Relaxed crystal structures

Cd12Zn3GeS16 (I-43m), relaxed in r2SCANh:
{"group": "I-43m", "cell": {"a": 11.581}, "sites": [["Cd", "24g", 0.2462, 0.2462, 0.4992], ["Zn", "6b", 0, 0.5, 0.5], ["Ge", "2a", 0, 0, 0], ["S", "8c", 0.1295, 0.1295, 0.1295], ["S", "24g", 0.1168, 0.1168, 0.6194]]}

PbCd12Zn3S16 (I-43m), relaxed in r2SCANh:
{"group": "I-43m", "cell": {"a": 11.632}, "sites": [["Pb", "2a", 0, 0, 0], ["Cd", "24g", 0.2436, 0.2436, 0.4986], ["Zn", "6b", 0, 0.5, 0.5], ["S", "8c", 0.1393, 0.1393, 0.1393], ["S", "24g", 0.1156, 0.1156, 0.62]]}

SrCd11Zn4S16 (I-42m), relaxed in r2SCANh:
{"group": "I-42m", "cell": {"a": 11.62, "c": 11.517}, "sites": [["Sr", "2a", 0, 0, 0], ["Cd", "2b", 0, 0, 0.5], ["Cd", "4c", 0, 0.5, 0], ["Cd", "16j", 0.0006, 0.2543, 0.2531], ["Zn", "8i", 0.2455, 0.2455, 0.5025], ["S", "8i", 0.1286, 0.1286, 0.6207], ["S", "8i", 0.1442, 0.1442, 0.1305], ["S", "16j", 0.1301, 0.3672, 0.8841]]}

Cd12Zn4TeS15 (R3m), relaxed in r2SCANh:
{"group": "R3m", "cell": {"a": 16.356, "c": 10.047}, "sites": [["Cd", "9b", 0.0838, 0.9162, 0], ["Cd", "9b", 0.243, 0.757, 0.3456], ["Cd", "18c", 0.0855, 0.4173, 0.0052], ["Zn", "3a", 0, 0, 0.315], ["Zn", "9b", 0.1661, 0.8339, 0.6728], ["Te", "3a", 0, 0, 0.5759], ["S", "9b", 0.0801, 0.9199, 0.2526], ["S", "9b", 0.1668, 0.8332, 0.9072], ["S", "9b", 0.2447, 0.7553, 0.5967], ["S", "18c", 0.0089, 0.2577, 0.5915]]}

MgCd11Zn4S16 (I-42m), relaxed in r2SCANh:
{"group": "I-42m", "cell": {"a": 11.466, "c": 11.474}, "sites": [["Mg", "2a", 0, 0, 0], ["Cd", "2b", 0, 0, 0.5], ["Cd", "4c", 0, 0.5, 0], ["Cd", "16j", 0.0006, 0.2488, 0.249], ["Zn", "8i", 0.2488, 0.2488, 0.0002], ["S", "8i", 0.1275, 0.1275, 0.1145], ["S", "8i", 0.1322, 0.1322, 0.6182], ["S", "16j", 0.1314, 0.3681, 0.381]]}

CaCd11Zn4S16 (I-42m), relaxed in r2SCANh:
{"group": "I-42m", "cell": {"a": 11.575, "c": 11.492}, "sites": [["Ca", "2a", 0, 0, 0], ["Cd", "2b", 0, 0, 0.5], ["Cd", "4c", 0, 0.5, 0], ["Cd", "16j", 0.0007, 0.2523, 0.2515], ["Zn", "8i", 0.2471, 0.2471, 0.5016], ["S", "8i", 0.1297, 0.1297, 0.62], ["S", "8i", 0.1382, 0.1382, 0.1241], ["S", "16j", 0.1308, 0.3679, 0.8828]]}

Cd12Zn3SnS16 (I-43m), relaxed in r2SCANh:
{"group": "I-43m", "cell": {"a": 11.621}, "sites": [["Cd", "24g", 0.2442, 0.2442, 0.4986], ["Zn", "6b", 0, 0.5, 0.5], ["Sn", "2a", 0, 0, 0], ["S", "8c", 0.1369, 0.1369, 0.1369], ["S", "24g", 0.1158, 0.1158, 0.6198]]}

Cd12Zn4SeS15 (R3m), relaxed in r2SCANh:
{"group": "R3m", "cell": {"a": 16.294, "c": 9.992}, "sites": [["Cd", "9b", 0.0836, 0.9164, 0], ["Cd", "9b", 0.2473, 0.7527, 0.3381], ["Cd", "18c", 0.0841, 0.4168, 0.002], ["Zn", "3a", 0, 0, 0.3254], ["Zn", "9b", 0.1664, 0.8336, 0.6689], ["Se", "3a", 0, 0, 0.5719], ["S", "9b", 0.0794, 0.9206, 0.2537], ["S", "9b", 0.1667, 0.8333, 0.9048], ["S", "9b", 0.2453, 0.7547, 0.5912], ["S", "18c", 0.0088, 0.2556, 0.5891]]}

Cd12Zn3SnS16 (I-43m), no spin, relaxed in r2SCANh:
{"group": "I-43m", "cell": {"a": 11.621}, "sites": [["Cd", "24g", 0.2442, 0.2442, 0.4986], ["Zn", "6b", 0, 0.5, 0.5], ["Sn", "2a", 0, 0, 0], ["S", "8c", 0.1369, 0.1369, 0.1369], ["S", "24g", 0.1158, 0.1158, 0.6198]]}
